Relaxed structures from a DFT study of a Si dangling bond (backed by three C) near the interface of SiO2 on 4H-SiC(11-20)

They can include metastable forms and reference structures, such as a clean host or a free molecule. Learned potentials proposed many of the starting structures, and made any amorphous part.

A periodic cell (C80H3O57Si106, charge +2, net moment 1 μB), relaxed in r2SCAN:
246
Lattice="10.6618 0 0 0 10.0772 0 0.455 0.5969 26.1351" pbc="T T T"
C 8.101 2.123 0.514
Si 2.827 0.195 0.603
C 2.829 2.101 0.576
C 6.426 9.524 0.599
Si 8.12 0.229 0.705
Si 1.022 2.639 0.747
Si 4.57 5.2 0.705
C 4.547 7.09 0.651
C 10.038 7.223 0.74
Si 6.342 7.63 0.651
C 1.079 9.543 0.714
Si 6.326 2.734 0.753
C 0.929 4.538 0.77
C 6.334 4.606 0.801
Si 9.909 5.342 0.777
Si 1.155 7.629 0.888
Si 5.453 0.161 2.15
Si 9.011 2.727 2.123
C 0.126 2.048 2.247
C 5.462 2.048 2.249
Si 3.698 2.682 2.178
C 3.684 4.568 2.232
C 7.264 7.109 2.216
Si 3.725 7.725 2.239
Si 9.031 7.77 2.242
C 3.67 9.627 2.182
C 9.011 9.658 2.226
Si 0.107 0.166 2.261
C 9.026 4.618 2.263
Si 1.907 5.162 2.279
Si 7.241 5.224 2.297
C 1.982 7.052 2.371
Si 2.807 0.177 3.744
C 2.797 2.067 3.735
C 8.135 2.09 3.715
C 6.354 9.619 3.716
Si 8.122 0.201 3.763
Si 1.017 2.682 3.789
Si 6.348 2.688 3.775
C 1.015 4.567 3.81
C 6.348 4.576 3.807
Si 4.576 5.207 3.777
Si 9.905 5.212 3.803
C 4.607 7.106 3.769
C 9.912 7.116 3.78
Si 1.031 7.72 3.833
Si 6.376 7.735 3.761
C 1.03 9.611 3.764
Si 0.13 0.174 5.317
Si 5.465 0.172 5.284
C 0.129 2.063 5.321
C 5.466 2.063 5.312
Si 3.687 2.689 5.29
Si 9.016 2.698 5.289
C 3.688 4.578 5.314
C 9.017 4.583 5.329
Si 1.914 5.205 5.338
Si 7.24 5.211 5.332
C 1.921 7.1 5.348
C 7.25 7.108 5.307
Si 3.699 7.728 5.306
Si 9.02 7.735 5.319
C 3.689 9.617 5.287
C 9.013 9.627 5.297
Si 2.8 0.17 6.835
Si 8.127 0.176 6.844
C 2.796 2.065 6.834
C 8.128 2.069 6.837
C 4.583 7.104 6.842
Si 6.358 7.73 6.844
C 6.351 9.618 6.83
Si 1.019 2.691 6.862
Si 6.35 2.691 6.852
C 1.023 4.578 6.871
C 6.353 4.579 6.866
Si 4.579 5.21 6.852
Si 9.909 5.213 6.862
C 9.912 7.109 6.854
Si 1.027 7.729 6.871
C 1.021 9.618 6.85
C 5.46 2.065 8.395
C 10.789 2.068 8.406
Si 3.684 2.69 8.371
Si 9.014 2.694 8.385
C 3.689 4.576 8.393
C 9.022 4.581 8.395
Si 1.914 5.211 8.405
Si 7.247 5.212 8.396
C 1.918 7.106 8.403
C 7.249 7.107 8.383
Si 3.694 7.727 8.376
Si 9.024 7.732 8.391
C 3.685 9.615 8.376
C 9.014 9.621 8.383
Si 5.462 10.247 8.377
Si 10.79 10.252 8.393
C 2.782 2.056 9.908
C 8.122 2.068 9.931
Si 6.35 2.692 9.933
C 1.029 4.58 9.949
C 6.361 4.579 9.94
Si 4.587 5.21 9.921
Si 9.914 5.213 9.927
C 4.59 7.1 9.905
C 9.92 7.107 9.927
Si 1.029 7.732 9.935
Si 6.367 7.73 9.918
C 1.012 9.624 9.936
C 6.347 9.62 9.921
Si 2.789 10.237 9.914
Si 8.125 10.249 9.922
Si 1.006 2.695 9.951
Si 3.679 2.688 11.403
Si 3.7 7.713 11.429
C 5.443 2.067 11.489
C 10.773 2.084 11.52
Si 9.002 2.696 11.468
C 3.694 4.564 11.47
C 9.035 4.582 11.466
Si 1.922 5.218 11.482
Si 7.262 5.214 11.466
C 1.927 7.107 11.469
C 7.278 7.109 11.451
Si 9.051 7.738 11.468
C 3.679 9.604 11.454
C 9.007 9.626 11.462
Si 5.446 10.246 11.457
Si 10.782 10.259 11.481
C 2.713 2.02 12.935
C 4.646 7.044 12.911
C 8.087 2.047 13.014
Si 6.352 2.695 13.027
C 6.379 4.573 13.032
Si 4.619 5.186 12.984
Si 9.942 5.239 12.986
C 9.951 7.119 13.018
Si 1.069 7.747 13.022
Si 6.39 7.74 12.968
C 0.999 9.625 13.02
C 6.305 9.634 12.996
Si 2.771 10.201 12.991
Si 8.088 10.224 12.998
Si 0.987 2.739 13.074
C 1.081 4.628 13.062
Si 3.714 2.739 14.182
Si 3.855 7.678 14.418
Si 8.975 2.736 14.468
C 9.035 4.614 14.496
Si 7.29 5.305 14.517
C 2.074 7.217 14.549
C 7.256 7.162 14.519
C 3.721 9.519 14.479
C 8.983 9.56 14.48
Si 10.692 10.219 14.528
C 5.331 2.033 14.623
C 10.721 2.039 14.596
C 3.715 4.499 14.635
Si 1.96 5.348 14.616
Si 9.018 7.705 14.55
Si 5.447 10.197 14.587
H 8.496 9.942 15.386
O 0.954 5.062 15.848
O 4.752 7.261 15.752
O 3.033 9.539 15.783
O 6.193 9.467 15.849
O 5.463 2.676 15.92
O 6.436 4.993 15.875
Si 10.005 5.317 15.947
O 9.695 6.927 15.873
O 0.545 9.472 15.884
O 8.47 2.331 15.986
O 0.367 2.435 15.993
Si 5.001 4.275 16.049
Si 6.293 7.817 16.001
Si 1.78 8.429 15.983
Si 9.71 2.793 16.967
O 9.606 4.413 17.24
O 6.94 7.476 17.445
O 1.676 7.617 17.357
O 4.338 4.622 17.454
O 9.717 2.041 18.355
Si 7.17 8.121 18.936
Si 4.548 4.278 19.022
Si 1.74 7.794 18.966
O 8.618 8.861 18.975
O 5.864 9.061 19.145
O 3.322 8.021 19.224
O 4.007 2.801 19.285
O 6.12 4.33 19.358
O 0.642 8.923 19.358
O 3.702 10.421 19.623
O 1.398 6.471 19.843
Si 9.318 2.099 19.923
O 3.742 5.312 19.93
Si 4.415 9.02 19.861
Si 9.842 9.201 20.006
O 7.765 2.448 20.128
Si 3.295 1.738 20.242
O 1.706 2.002 20.238
O 7.194 7.084 20.168
O 9.68 0.649 20.486
Si 6.883 3.691 20.64
O 10.159 3.201 20.746
Si 2.453 5.705 20.817
Si 0.987 2.978 21.306
O 7.746 4.855 21.336
O 1.733 4.403 21.426
O 9.734 8.381 21.388
O 4.613 8.642 21.419
Si 7.176 6.336 21.602
O 5.81 3.235 21.738
O 3.706 1.785 21.803
O 3.011 6.619 22.039
O 5.658 6.342 22.182
Si 4.415 7.361 22.383
Si 4.998 2.206 22.653
O 1.013 2.288 22.787
O 8.113 6.987 22.754
Si 8.991 8.338 22.809
O 5.894 0.915 22.974
O 8.006 9.57 23.144
Si 7.186 0.66 23.9
O 8.078 2.02 23.923
O 4.415 7.894 23.911
O 4.543 2.902 24.032
O 10.144 8.27 23.967
Si 0.861 3.135 24.148
O 10.045 3.78 24.051
O 2.221 4.029 24.34
O 7.589 4.561 24.427
Si 8.642 3.304 24.724
Si 3.645 3.681 25.099
Si 3.968 8.36 25.369
Si 10.271 8.945 25.407
O 6.482 10.465 25.369
O 4.314 5.11 25.522
Si 7.764 5.801 25.485
O 7.457 7.43 25.462
O 3.861 10.001 25.473
O 9.2 10.145 25.53
O 0.769 2.442 25.622
O 0.982 9.955 25.568
H 6.012 2.88 25.729
O 9.376 5.665 25.669
O 2.461 7.771 25.698
H 1.908 5.524 26.029

A periodic cell (C80H3O57Si106, charge +3), relaxed in r2SCAN:
246
Lattice="10.6618 0 0 0 10.0772 0 0.455 0.5969 26.1351" pbc="T T T"
C 8.089 2.13 0.513
Si 2.803 0.189 0.598
C 2.814 2.1 0.573
Si 6.331 7.628 0.645
C 6.404 9.531 0.589
Si 8.119 0.238 0.702
Si 1.007 2.648 0.742
Si 6.315 2.74 0.744
Si 4.555 5.205 0.696
C 4.537 7.094 0.652
C 10.036 7.232 0.737
C 1.069 9.535 0.733
C 0.918 4.546 0.768
C 6.321 4.611 0.798
Si 9.902 5.36 0.765
Si 1.158 7.663 0.882
Si 9.004 2.738 2.119
Si 0.111 0.184 2.234
Si 5.444 0.171 2.151
C 5.45 2.054 2.249
Si 3.682 2.685 2.167
C 3.673 4.569 2.232
C 7.261 7.118 2.213
Si 3.716 7.725 2.236
Si 9.034 7.779 2.23
C 3.663 9.629 2.181
C 9.004 9.67 2.226
C 0.11 2.066 2.251
C 9.016 4.63 2.259
Si 1.894 5.173 2.272
Si 7.23 5.232 2.287
C 1.977 7.049 2.37
Si 2.803 0.181 3.746
C 2.789 2.071 3.737
C 8.126 2.097 3.716
C 6.349 9.624 3.713
Si 8.12 0.208 3.76
Si 1.006 2.69 3.782
Si 6.34 2.695 3.77
C 1.01 4.571 3.813
C 6.341 4.582 3.805
Si 4.565 5.211 3.769
Si 9.898 5.221 3.794
C 4.603 7.108 3.769
C 9.91 7.122 3.777
Si 1.032 7.726 3.827
Si 6.373 7.738 3.758
C 1.025 9.617 3.756
Si 0.132 0.179 5.314
Si 5.462 0.175 5.287
C 0.125 2.065 5.324
C 5.461 2.065 5.313
Si 3.681 2.693 5.284
Si 9.011 2.704 5.284
C 3.685 4.58 5.315
C 9.015 4.587 5.329
Si 1.909 5.211 5.332
Si 7.235 5.216 5.326
C 1.921 7.104 5.348
C 7.25 7.111 5.305
Si 3.7 7.73 5.307
Si 9.021 7.738 5.317
C 3.688 9.618 5.289
C 9.013 9.629 5.294
Si 2.802 0.172 6.84
Si 8.129 0.178 6.847
C 2.797 2.065 6.835
C 8.128 2.069 6.838
Si 6.351 2.695 6.848
Si 4.579 5.212 6.849
C 4.586 7.105 6.842
Si 6.362 7.731 6.845
C 1.023 9.619 6.848
C 6.355 9.619 6.828
Si 1.019 2.695 6.858
C 1.024 4.579 6.872
C 6.355 4.58 6.865
Si 9.91 5.216 6.857
C 9.915 7.11 6.852
Si 1.031 7.73 6.872
C 5.464 2.064 8.396
C 10.793 2.067 8.408
Si 3.688 2.692 8.368
Si 9.019 2.697 8.382
C 3.694 4.576 8.393
C 9.026 4.581 8.395
Si 1.918 5.213 8.403
Si 7.251 5.214 8.393
C 1.923 7.106 8.403
C 7.254 7.107 8.382
Si 3.699 7.726 8.379
Si 9.029 7.732 8.393
C 3.69 9.614 8.377
C 9.02 9.62 8.382
Si 5.466 10.248 8.381
Si 10.794 10.252 8.396
C 2.788 2.054 9.909
C 8.128 2.066 9.93
Si 1.014 2.697 9.949
Si 6.358 2.694 9.93
C 1.036 4.579 9.95
C 6.368 4.579 9.939
Si 4.594 5.21 9.921
Si 9.921 5.214 9.926
C 4.597 7.099 9.906
C 9.927 7.107 9.927
Si 1.036 7.73 9.938
Si 6.374 7.728 9.92
C 1.019 9.622 9.936
C 6.355 9.618 9.921
Si 2.796 10.237 9.919
Si 8.131 10.249 9.926
Si 3.687 2.69 11.402
Si 3.708 7.711 11.433
C 5.452 2.065 11.488
C 10.781 2.082 11.522
Si 9.011 2.698 11.466
C 3.703 4.563 11.471
C 9.043 4.581 11.466
Si 1.93 5.217 11.484
Si 7.271 5.214 11.466
C 1.935 7.106 11.47
C 7.286 7.107 11.453
Si 9.06 7.736 11.472
C 3.687 9.603 11.457
C 9.015 9.624 11.463
Si 5.453 10.244 11.461
Si 10.79 10.258 11.485
C 2.722 2.017 12.935
C 4.654 7.044 12.915
C 8.096 2.043 13.016
Si 6.364 2.696 13.019
C 6.389 4.571 13.031
Si 4.629 5.184 12.986
Si 9.951 5.239 12.989
C 9.959 7.119 13.02
Si 1.079 7.745 13.026
Si 6.402 7.736 12.973
C 1.008 9.623 13.021
C 6.313 9.63 12.998
Si 2.779 10.202 12.994
Si 8.098 10.223 13.004
Si 0.995 2.74 13.075
C 1.09 4.626 13.063
Si 3.723 2.743 14.182
Si 3.868 7.673 14.427
Si 8.984 2.738 14.472
C 9.045 4.614 14.497
Si 7.302 5.302 14.52
C 7.265 7.159 14.523
C 3.725 9.52 14.488
C 8.991 9.56 14.484
Si 10.704 10.216 14.532
C 5.339 2.028 14.637
C 10.731 2.036 14.602
C 3.726 4.498 14.636
Si 1.97 5.347 14.62
C 2.084 7.218 14.552
Si 9.03 7.702 14.557
Si 5.465 10.191 14.595
H 8.508 9.944 15.392
O 0.965 5.058 15.848
O 4.762 7.256 15.757
O 3.042 9.54 15.784
O 5.477 2.671 15.915
O 6.446 4.981 15.874
O 9.709 6.924 15.874
O 0.557 9.47 15.885
O 6.205 9.46 15.853
O 8.476 2.329 15.985
O 0.37 2.432 15.992
Si 10.016 5.315 15.954
Si 6.304 7.809 16.014
Si 1.789 8.425 15.997
Si 5.006 4.279 16.058
Si 9.711 2.789 16.976
O 9.612 4.409 17.241
O 6.953 7.461 17.449
O 1.68 7.609 17.362
O 4.339 4.617 17.456
O 9.72 2.031 18.357
Si 7.174 8.11 18.945
Si 4.544 4.276 19.031
Si 1.739 7.789 18.977
O 8.618 8.854 18.973
O 5.863 9.045 19.138
O 3.319 8.024 19.226
O 3.984 2.806 19.284
O 6.117 4.317 19.356
O 0.637 8.917 19.357
O 3.721 10.424 19.622
O 1.397 6.464 19.848
Si 9.318 2.091 19.927
O 3.747 5.322 19.931
Si 4.418 9.015 19.862
Si 9.839 9.194 20.009
O 7.764 2.44 20.124
Si 3.288 1.732 20.244
O 1.697 1.98 20.24
O 7.197 7.075 20.175
O 9.677 0.641 20.49
Si 6.882 3.681 20.64
O 10.158 3.197 20.744
Si 2.454 5.699 20.822
Si 0.986 2.967 21.305
O 7.743 4.843 21.34
O 1.743 4.388 21.42
O 9.724 8.37 21.388
O 4.618 8.633 21.418
Si 7.174 6.325 21.609
O 5.809 3.22 21.737
O 3.694 1.784 21.806
O 3.01 6.613 22.045
O 5.656 6.332 22.188
Si 4.414 7.353 22.384
Si 4.986 2.202 22.653
O 1.002 2.283 22.789
O 8.109 6.975 22.765
Si 8.985 8.33 22.81
O 5.876 0.908 22.985
O 7.993 9.561 23.141
Si 7.18 0.654 23.889
O 8.066 2.016 23.926
O 4.418 7.892 23.912
O 4.536 2.905 24.032
O 10.03 3.782 24.043
O 10.135 8.272 23.967
Si 0.846 3.132 24.145
O 2.205 4.029 24.342
O 7.57 4.559 24.425
Si 8.63 3.308 24.712
Si 3.63 3.681 25.092
Si 3.954 8.364 25.36
Si 10.283 8.967 25.396
O 6.479 10.47 25.376
O 4.3 5.11 25.521
Si 7.753 5.806 25.472
O 7.44 7.432 25.457
O 3.858 10.005 25.472
O 9.163 10.129 25.534
O 0.744 2.454 25.627
O 0.96 9.972 25.552
H 5.999 2.877 25.725
O 9.361 5.667 25.667
O 2.459 7.765 25.701
H 1.897 5.537 26.028

A periodic cell (C80H3O57Si106, charge +1), relaxed in HSE06:
246
Lattice="10.6618 0 0 0 10.0772 0 0.455 0.5969 26.1351" pbc="T T T"
C 8.106 2.114 0.541
Si 2.802 0.153 0.632
C 2.832 2.076 0.595
C 6.417 9.52 0.618
Si 8.119 0.21 0.726
Si 4.575 5.189 0.735
C 4.553 7.076 0.669
Si 6.345 7.621 0.672
Si 1.029 2.636 0.779
Si 6.333 2.726 0.783
C 0.938 4.531 0.793
C 6.338 4.595 0.836
Si 9.926 5.352 0.8
C 10.053 7.22 0.751
C 1.08 9.513 0.758
Si 1.177 7.67 0.9
Si 9.025 2.728 2.145
Si 5.452 0.147 2.166
Si 0.129 0.17 2.229
Si 3.702 2.666 2.193
C 7.275 7.108 2.231
Si 9.05 7.771 2.24
C 3.677 9.616 2.205
C 9.018 9.658 2.24
C 5.465 2.035 2.27
C 0.124 2.054 2.272
C 3.688 4.55 2.253
C 9.031 4.619 2.281
Si 1.916 5.161 2.297
Si 7.255 5.224 2.319
Si 3.722 7.712 2.256
C 1.988 7.031 2.383
C 8.138 2.087 3.729
C 6.361 9.616 3.731
Si 2.804 0.166 3.752
Si 8.131 0.195 3.763
C 2.798 2.058 3.751
Si 1.017 2.679 3.799
Si 6.356 2.681 3.787
C 1.021 4.56 3.827
C 6.353 4.571 3.822
Si 4.583 5.199 3.786
Si 9.916 5.213 3.811
C 4.617 7.098 3.782
C 9.921 7.114 3.79
Si 1.04 7.719 3.827
Si 6.384 7.732 3.768
C 1.032 9.609 3.77
Si 0.138 0.168 5.308
Si 5.469 0.167 5.284
C 0.133 2.058 5.333
C 5.468 2.059 5.323
Si 3.691 2.682 5.296
Si 9.023 2.693 5.292
C 3.693 4.572 5.324
C 9.024 4.58 5.336
Si 1.92 5.203 5.338
Si 7.249 5.208 5.335
C 7.26 7.104 5.315
Si 3.705 7.724 5.308
Si 9.03 7.734 5.316
C 3.694 9.613 5.299
C 9.019 9.624 5.305
C 1.929 7.098 5.353
Si 2.804 0.167 6.836
Si 8.134 0.173 6.837
C 2.801 2.061 6.848
C 8.133 2.066 6.842
Si 4.586 5.206 6.849
C 4.592 7.1 6.845
Si 6.366 7.728 6.84
C 6.358 9.616 6.834
Si 1.024 2.686 6.862
Si 6.356 2.687 6.852
C 1.029 4.574 6.874
C 6.359 4.575 6.868
Si 9.918 5.21 6.857
C 9.921 7.106 6.856
Si 1.035 7.728 6.866
C 1.027 9.616 6.853
C 5.466 2.062 8.399
C 10.798 2.065 8.412
Si 3.692 2.686 8.38
Si 9.022 2.691 8.378
C 3.695 4.573 8.391
C 9.028 4.578 8.391
Si 1.922 5.208 8.395
Si 7.254 5.21 8.385
C 1.928 7.103 8.401
C 7.258 7.104 8.382
Si 3.701 7.726 8.369
Si 9.032 7.73 8.381
C 3.692 9.615 8.382
C 9.022 9.619 8.38
Si 5.468 10.245 8.371
Si 10.798 10.249 8.385
C 2.796 2.056 9.932
C 8.132 2.065 9.925
Si 1.021 2.692 9.948
Si 6.358 2.688 9.928
C 1.036 4.578 9.939
C 6.366 4.577 9.927
Si 4.592 5.206 9.909
Si 9.925 5.211 9.911
C 4.598 7.099 9.901
C 9.931 7.105 9.919
Si 1.038 7.73 9.923
Si 6.374 7.73 9.908
C 1.021 9.622 9.931
C 6.354 9.619 9.917
Si 2.797 10.24 9.914
Si 8.133 10.247 9.909
Si 3.691 2.682 11.438
Si 9.026 2.691 11.449
C 9.042 4.578 11.446
Si 7.273 5.215 11.437
C 7.291 7.106 11.441
Si 3.707 7.723 11.416
C 9.019 9.623 11.449
Si 5.456 10.247 11.447
C 5.464 2.067 11.494
C 10.796 2.081 11.516
C 3.698 4.562 11.457
Si 1.927 5.215 11.462
C 1.935 7.107 11.46
Si 9.061 7.737 11.45
C 3.684 9.614 11.46
Si 10.793 10.259 11.465
Si 4.619 5.204 12.948
C 4.658 7.057 12.887
C 2.725 2.022 13.012
C 8.12 2.044 12.984
Si 6.401 2.715 13.004
C 1.072 4.623 13.034
C 6.386 4.584 12.989
Si 9.94 5.232 12.958
C 9.953 7.112 13.003
Si 1.071 7.749 13.003
Si 6.4 7.725 12.953
C 1.003 9.623 13.007
C 6.323 9.616 12.976
Si 2.775 10.205 13.003
Si 8.1 10.221 12.976
Si 0.998 2.729 13.079
Si 3.782 2.737 14.254
Si 8.985 2.725 14.449
Si 3.861 7.669 14.395
C 5.42 1.989 14.46
C 3.703 4.567 14.533
C 9.036 4.603 14.473
Si 7.279 5.257 14.49
C 7.247 7.12 14.529
C 2.074 7.221 14.529
Si 9.016 7.684 14.531
C 3.722 9.509 14.494
C 8.981 9.543 14.464
Si 5.455 10.18 14.54
Si 10.691 10.209 14.506
C 10.72 2.032 14.596
Si 1.95 5.357 14.554
H 8.493 9.928 15.366
O 4.763 7.224 15.729
O 4.836 2.595 15.767
O 6.407 4.728 15.788
O 0.963 5.053 15.801
O 9.704 6.914 15.849
O 3.056 9.498 15.792
O 6.191 9.459 15.818
Si 10.017 5.308 15.91
O 0.56 9.471 15.857
O 8.471 2.336 15.973
O 0.361 2.425 15.976
Si 4.862 4.342 15.98
Si 6.289 7.819 15.984
Si 1.782 8.419 15.969
Si 9.714 2.798 16.946
O 9.62 4.418 17.208
O 4.294 4.634 17.426
O 6.917 7.474 17.433
O 1.659 7.622 17.351
O 9.729 2.069 18.343
Si 7.136 8.119 18.929
Si 4.507 4.297 19.005
Si 1.698 7.812 18.959
O 8.575 8.868 18.975
O 5.824 9.044 19.132
O 3.267 8.072 19.234
O 3.945 2.834 19.272
O 6.076 4.332 19.339
O 0.584 8.925 19.336
O 3.727 10.461 19.625
O 1.369 6.491 19.839
Si 9.314 2.125 19.906
O 3.708 5.351 19.888
Si 4.386 9.037 19.869
Si 9.798 9.213 20.007
O 7.764 2.497 20.075
O 7.165 7.082 20.149
Si 3.289 1.759 20.261
O 1.698 1.992 20.275
O 9.639 0.666 20.456
Si 6.862 3.71 20.62
O 10.159 3.203 20.748
Si 2.433 5.726 20.804
Si 0.981 2.987 21.328
O 7.716 4.878 21.311
O 1.728 4.414 21.399
O 9.709 8.418 21.397
O 4.582 8.655 21.421
Si 7.155 6.358 21.597
O 5.815 3.228 21.722
O 3.724 1.805 21.809
O 2.999 6.63 22.023
O 5.637 6.367 22.166
Si 4.393 7.377 22.395
Si 5.01 2.221 22.675
O 8.097 7.012 22.73
O 1.013 2.316 22.806
Si 8.979 8.36 22.832
O 5.907 0.941 23.009
O 7.985 9.583 23.152
Si 7.196 0.669 23.947
O 4.394 7.893 23.918
O 8.086 2.026 23.959
O 4.548 2.932 24.035
O 10.126 8.281 23.976
O 10.046 3.772 24.077
Si 0.862 3.137 24.188
O 2.229 4.02 24.366
O 7.598 4.556 24.463
Si 8.651 3.303 24.774
Si 3.647 3.669 25.136
Si 3.96 8.347 25.393
Si 10.304 8.976 25.418
O 6.484 10.474 25.404
Si 7.773 5.787 25.531
O 7.451 7.406 25.486
O 3.874 9.983 25.499
O 9.151 10.108 25.545
O 4.321 5.093 25.555
O 0.968 9.95 25.552
O 0.768 2.45 25.654
O 9.38 5.641 25.705
O 2.475 7.74 25.721
H 6.014 2.886 25.754
H 1.918 5.526 26.057

A periodic cell (C80H3O57Si106, charge +1), relaxed in HSE06:
246
Lattice="10.6618 0 0 0 10.0772 0 0.455 0.5969 26.1351" pbc="T T T"
C 8.104 2.113 0.542
Si 2.799 0.151 0.63
C 2.828 2.074 0.595
C 6.416 9.518 0.62
Si 8.117 0.209 0.728
Si 4.572 5.187 0.735
C 4.55 7.075 0.67
Si 6.343 7.619 0.673
Si 1.026 2.635 0.778
Si 6.331 2.724 0.782
C 0.935 4.53 0.793
C 6.335 4.594 0.837
Si 9.923 5.351 0.801
C 10.05 7.219 0.753
C 1.078 9.512 0.759
Si 1.174 7.669 0.901
Si 9.021 2.727 2.145
Si 5.448 0.146 2.165
Si 0.126 0.17 2.229
Si 3.698 2.665 2.19
C 7.272 7.106 2.233
Si 9.047 7.77 2.241
C 3.674 9.614 2.204
C 9.015 9.656 2.241
C 5.461 2.033 2.269
C 0.12 2.053 2.27
C 3.684 4.549 2.253
C 9.028 4.617 2.283
Si 1.913 5.16 2.297
Si 7.251 5.223 2.32
Si 3.719 7.711 2.255
C 1.985 7.03 2.384
Si 2.8 0.165 3.749
C 2.793 2.057 3.747
C 8.133 2.086 3.729
C 6.356 9.614 3.731
Si 8.126 0.194 3.762
Si 1.012 2.678 3.797
Si 6.351 2.68 3.786
C 1.017 4.559 3.828
C 6.349 4.57 3.824
Si 4.579 5.198 3.785
Si 9.912 5.212 3.812
C 4.614 7.097 3.782
C 9.917 7.113 3.792
Si 1.036 7.718 3.827
Si 6.38 7.73 3.768
C 1.028 9.607 3.77
Si 0.132 0.167 5.306
Si 5.463 0.165 5.282
C 0.127 2.057 5.331
C 5.462 2.058 5.321
Si 3.685 2.682 5.29
Si 9.016 2.692 5.291
C 3.688 4.571 5.324
C 9.019 4.579 5.338
Si 1.915 5.202 5.339
Si 7.244 5.207 5.337
C 7.255 7.103 5.316
Si 3.7 7.722 5.306
Si 9.025 7.733 5.316
C 3.689 9.611 5.295
C 9.014 9.623 5.305
C 1.924 7.097 5.354
Si 2.797 0.165 6.829
Si 8.127 0.172 6.836
C 2.793 2.06 6.836
C 8.125 2.066 6.841
Si 6.349 2.686 6.85
Si 4.581 5.205 6.849
C 4.587 7.099 6.844
Si 6.36 7.727 6.839
C 6.351 9.615 6.833
Si 1.016 2.686 6.858
C 1.023 4.573 6.876
C 6.353 4.575 6.871
Si 9.912 5.21 6.859
C 9.916 7.105 6.857
Si 1.029 7.727 6.865
C 1.021 9.615 6.852
C 5.457 2.062 8.395
C 10.786 2.065 8.406
Si 3.682 2.686 8.362
Si 9.012 2.69 8.378
C 3.689 4.573 8.392
C 9.022 4.578 8.395
Si 1.915 5.208 8.398
Si 7.249 5.21 8.389
C 1.921 7.103 8.402
C 7.252 7.103 8.382
Si 3.695 7.723 8.367
Si 9.026 7.73 8.382
C 3.685 9.612 8.374
C 9.014 9.618 8.38
Si 5.461 10.244 8.367
Si 10.789 10.248 8.382
C 2.778 2.053 9.901
C 8.118 2.065 9.926
Si 1.004 2.692 9.941
Si 6.348 2.689 9.923
C 1.029 4.577 9.944
C 6.361 4.577 9.935
Si 4.589 5.207 9.91
Si 9.916 5.211 9.916
C 4.593 7.097 9.899
C 9.923 7.105 9.921
Si 1.031 7.73 9.924
Si 6.369 7.728 9.906
C 1.011 9.622 9.929
C 6.347 9.618 9.914
Si 2.787 10.235 9.902
Si 8.124 10.247 9.909
Si 3.677 2.687 11.386
C 7.282 7.107 11.442
Si 3.702 7.713 11.415
C 3.679 9.603 11.444
Si 5.445 10.245 11.44
C 5.44 2.066 11.48
C 10.77 2.082 11.511
Si 9 2.694 11.455
C 3.695 4.562 11.461
C 9.036 4.58 11.456
Si 1.923 5.216 11.468
Si 7.264 5.213 11.453
C 1.93 7.106 11.46
Si 9.053 7.737 11.453
C 9.007 9.624 11.45
Si 10.781 10.258 11.464
C 2.707 2.018 12.919
C 4.65 7.044 12.896
C 8.086 2.046 13.001
Si 6.352 2.693 13.01
C 1.082 4.627 13.048
C 6.381 4.572 13.017
Si 4.622 5.186 12.967
Si 9.943 5.239 12.967
C 9.955 7.118 13.002
Si 1.072 7.748 13.006
Si 6.392 7.741 12.95
C 1 9.625 13.003
C 6.305 9.634 12.979
Si 2.77 10.2 12.973
Si 8.088 10.224 12.979
Si 0.983 2.737 13.058
Si 3.721 2.747 14.143
Si 8.979 2.737 14.45
Si 3.859 7.683 14.397
C 9.034 4.616 14.476
Si 7.289 5.308 14.497
C 2.078 7.219 14.533
C 7.257 7.165 14.503
Si 9.021 7.705 14.526
C 3.713 9.524 14.467
C 8.984 9.56 14.461
Si 10.692 10.22 14.503
C 5.333 2.04 14.596
C 10.723 2.043 14.586
C 3.716 4.5 14.615
Si 1.963 5.351 14.591
Si 5.442 10.201 14.559
H 8.496 9.94 15.366
O 4.756 7.274 15.731
O 0.956 5.07 15.822
O 9.696 6.927 15.847
O 3.035 9.537 15.756
O 6.193 9.476 15.819
O 5.464 2.675 15.879
O 6.432 4.996 15.852
Si 10.009 5.322 15.917
O 0.55 9.473 15.855
O 8.48 2.339 15.971
O 0.364 2.443 15.963
Si 5.004 4.269 16.026
Si 6.293 7.83 15.98
Si 1.784 8.434 15.964
Si 9.718 2.808 16.945
O 9.614 4.425 17.211
O 1.679 7.642 17.348
O 4.347 4.597 17.434
O 6.934 7.503 17.427
O 9.735 2.075 18.34
Si 7.153 8.125 18.93
Si 4.535 4.285 19.012
Si 1.719 7.812 18.959
O 8.593 8.873 18.982
O 5.841 9.049 19.147
O 3.289 8.064 19.236
O 3.97 2.826 19.296
O 0.605 8.923 19.342
O 6.1 4.327 19.363
O 3.73 10.453 19.628
O 1.387 6.484 19.828
Si 9.329 2.127 19.906
O 3.727 5.345 19.882
Si 4.401 9.035 19.875
Si 9.818 9.215 20.01
O 7.779 2.487 20.099
O 7.184 7.076 20.142
Si 3.3 1.751 20.27
O 1.71 1.989 20.277
O 9.668 0.67 20.455
Si 6.88 3.702 20.642
O 10.174 3.212 20.739
Si 2.451 5.721 20.796
Si 0.993 2.989 21.325
O 7.731 4.875 21.328
O 1.746 4.412 21.397
O 9.724 8.421 21.401
O 4.591 8.659 21.428
Si 7.167 6.357 21.593
O 5.828 3.222 21.742
O 3.73 1.793 21.819
O 3.01 6.628 22.016
O 5.649 6.369 22.162
Si 4.402 7.375 22.394
Si 5.015 2.213 22.683
O 8.104 7.015 22.728
O 1.015 2.32 22.803
Si 8.988 8.36 22.831
O 5.91 0.932 23.016
O 7.995 9.585 23.153
Si 7.201 0.665 23.949
O 4.397 7.885 23.921
O 8.087 2.024 23.962
O 4.547 2.923 24.042
O 10.129 8.278 23.98
O 10.045 3.773 24.078
Si 0.862 3.138 24.186
O 2.228 4.02 24.367
O 7.596 4.555 24.465
Si 8.651 3.303 24.775
Si 3.645 3.666 25.137
Si 3.958 8.345 25.392
Si 10.302 8.974 25.42
O 6.486 10.47 25.406
Si 7.77 5.786 25.532
O 7.449 7.405 25.487
O 3.872 9.981 25.499
O 9.149 10.106 25.548
O 4.32 5.09 25.556
O 0.966 9.948 25.554
O 0.767 2.449 25.651
O 9.377 5.64 25.708
O 2.473 7.739 25.722
H 6.013 2.884 25.754
H 1.916 5.526 26.058
